Relaxed structures: NiAl(110) on Al-ended Ti3AlC2(0001) (312 MAX structure)

The metal film is strained to fit the substrate, and the learned potential PET-MAD placed it. DFT then relaxed the substrate's upper half and the film's two nearest planes, with the rest of the film rigid.

The substrate's slab alone (22 Al, 44 C and 66 Ti atoms), relaxed in r2SCAN+rVV10:
132
Lattice="-7.6598 2.6534 0 -3.0639 -10.6137 0 0 0 35.6718" pbc="T T F"
Ti -6.128 -8.845 5.5
Ti -3.064 -8.845 5.5
Ti -7.66 -6.191 5.5
Ti -4.596 -6.191 5.5
Ti -9.192 -3.538 5.5
Ti -6.128 -3.538 5.5
Ti -3.064 -3.538 5.5
Ti -7.66 -0.884 5.5
Ti -4.596 -0.884 5.5
Ti -1.532 -0.884 5.5
Ti -6.128 1.769 5.5
C -4.596 -9.729 6.523
C -9.192 -7.076 6.523
C -6.128 -7.076 6.523
C -3.064 -7.076 6.523
C -7.66 -4.422 6.523
C -4.596 -4.422 6.523
C -1.532 -4.423 6.523
C -6.128 -1.769 6.523
C -3.064 -1.769 6.523
C -7.66 0.884 6.523
C -4.596 0.884 6.523
Ti -7.66 -7.961 7.852
Ti -4.596 -7.961 7.852
Ti -9.192 -5.307 7.852
Ti -6.128 -5.307 7.852
Ti -3.064 -5.307 7.852
Ti -7.66 -2.654 7.852
Ti -4.596 -2.654 7.852
Ti -1.532 -2.654 7.852
Ti -6.128 0 7.852
Ti -3.064 0 7.852
Ti 0 0 7.852
C -6.128 -8.845 9.13
C -3.064 -8.845 9.13
C -7.66 -6.192 9.13
C -4.596 -6.192 9.13
C -9.192 -3.538 9.13
C -6.128 -3.538 9.13
C -3.064 -3.538 9.13
C -7.66 -0.885 9.13
C -4.596 -0.885 9.13
C -1.532 -0.885 9.13
C -6.128 1.769 9.13
Ti -4.596 -9.73 10.205
Ti -9.192 -7.076 10.205
Ti -6.128 -7.076 10.205
Ti -3.064 -7.076 10.205
Ti -7.66 -4.423 10.205
Ti -4.596 -4.423 10.205
Ti -1.532 -4.423 10.205
Ti -6.128 -1.769 10.205
Ti -3.064 -1.769 10.205
Ti -7.66 0.884 10.205
Ti -4.596 0.884 10.205
Al -7.66 -7.96 12.492
Al -4.596 -7.96 12.492
Al -9.192 -5.307 12.492
Al -6.128 -5.307 12.492
Al -3.064 -5.307 12.492
Al -7.66 -2.653 12.492
Al -4.596 -2.653 12.492
Al -1.532 -2.653 12.492
Al -6.128 0 12.492
Al -3.064 0 12.492
Al 0 0 12.492
Ti -4.596 -9.729 14.775
Ti -9.192 -7.076 14.775
Ti -6.128 -7.076 14.775
Ti -3.064 -7.076 14.775
Ti -7.66 -4.423 14.775
Ti -4.596 -4.423 14.775
Ti -1.532 -4.423 14.775
Ti -6.128 -1.769 14.775
Ti -3.064 -1.769 14.775
Ti -7.66 0.884 14.775
Ti -4.596 0.884 14.775
C -6.128 -8.845 15.848
C -3.064 -8.845 15.848
C -7.66 -6.191 15.848
C -4.596 -6.191 15.848
C -9.192 -3.538 15.848
C -6.128 -3.538 15.848
C -3.064 -3.538 15.848
C -7.66 -0.884 15.848
C -4.596 -0.884 15.848
C -1.532 -0.884 15.848
C -6.128 1.769 15.848
Ti -7.66 -7.96 17.145
Ti -4.596 -7.96 17.145
Ti -9.192 -5.307 17.145
Ti -6.128 -5.307 17.145
Ti -3.064 -5.307 17.145
Ti -7.66 -2.653 17.145
Ti -4.596 -2.653 17.145
Ti -1.532 -2.653 17.145
Ti -6.128 0 17.145
Ti -3.064 0 17.145
Ti 0 0 17.145
C -4.596 -9.729 18.424
C -9.192 -7.076 18.424
C -6.128 -7.076 18.424
C -3.064 -7.076 18.424
C -7.66 -4.422 18.424
C -4.596 -4.422 18.424
C -1.532 -4.423 18.424
C -6.128 -1.769 18.424
C -3.064 -1.769 18.424
C -7.66 0.884 18.424
C -4.596 0.884 18.424
Ti -6.128 -8.845 19.513
Ti -3.064 -8.845 19.513
Ti -7.66 -6.191 19.513
Ti -4.596 -6.191 19.513
Ti -9.192 -3.538 19.513
Ti -6.128 -3.538 19.513
Ti -3.064 -3.538 19.513
Ti -7.66 -0.884 19.513
Ti -4.596 -0.884 19.513
Ti -1.532 -0.884 19.513
Ti -6.128 1.769 19.513
Al -7.66 -7.96 21.748
Al -4.596 -7.96 21.748
Al -9.192 -5.307 21.748
Al -6.128 -5.307 21.748
Al -3.064 -5.307 21.748
Al -7.66 -2.653 21.748
Al -4.596 -2.653 21.748
Al -1.532 -2.653 21.748
Al -6.128 0 21.748
Al -3.064 0 21.748
Al 0 0 21.748

The strained film alone (32 Al and 32 Ni atoms), relaxed in r2SCAN+rVV10:
64
Lattice="-7.6598 2.6534 0 -3.0639 -10.6137 0 0 0 35.6718" pbc="T T F"
Al -5.348 -8.123 23.892
Al -9.178 -6.797 23.892
Al -4.582 -5.47 23.892
Al -8.412 -4.143 23.892
Al -3.816 -2.816 23.892
Al -7.646 -1.49 23.892
Al -3.05 -0.163 23.892
Al -6.88 1.164 23.892
Ni -3.816 -10.114 24.09
Ni -7.646 -8.787 24.09
Ni -3.05 -7.46 24.09
Ni -6.88 -6.133 24.09
Ni -2.284 -4.807 24.09
Ni -6.114 -3.48 24.09
Ni -1.518 -2.153 24.09
Ni -5.348 -0.827 24.09
Al -3.434 -8.787 26.034
Al -7.264 -7.46 26.034
Al -2.668 -6.133 26.034
Al -6.498 -4.807 26.034
Al -1.902 -3.48 26.034
Al -5.732 -2.153 26.034
Al -1.136 -0.826 26.034
Al -4.966 0.5 26.034
Ni -5.732 -9.45 26.055
Ni -9.562 -8.123 26.055
Ni -4.966 -6.797 26.055
Ni -8.796 -5.47 26.055
Ni -4.2 -4.143 26.055
Ni -8.03 -2.817 26.055
Ni -3.434 -1.49 26.055
Ni -7.264 -0.163 26.055
Ni -3.818 -10.113 28.083
Ni -7.648 -8.786 28.083
Al -5.35 -8.123 28.083
Ni -3.052 -7.46 28.083
Al -9.18 -6.796 28.083
Ni -6.882 -6.133 28.083
Al -4.584 -5.47 28.083
Ni -2.286 -4.806 28.083
Al -8.414 -4.143 28.083
Ni -6.116 -3.48 28.083
Al -3.818 -2.816 28.083
Ni -1.52 -2.153 28.083
Al -7.648 -1.489 28.083
Ni -5.35 -0.826 28.083
Al -3.052 -0.163 28.083
Al -6.882 1.164 28.083
Ni -5.733 -9.45 30.104
Al -3.435 -8.786 30.104
Ni -9.563 -8.123 30.104
Al -7.265 -7.46 30.104
Ni -4.967 -6.796 30.104
Al -2.669 -6.133 30.104
Ni -8.797 -5.47 30.104
Al -6.499 -4.806 30.104
Ni -4.201 -4.143 30.104
Al -1.903 -3.48 30.104
Ni -8.031 -2.816 30.104
Al -5.733 -2.153 30.104
Ni -3.435 -1.49 30.104
Al -1.137 -0.826 30.104
Ni -7.265 -0.163 30.104
Al -4.967 0.501 30.104
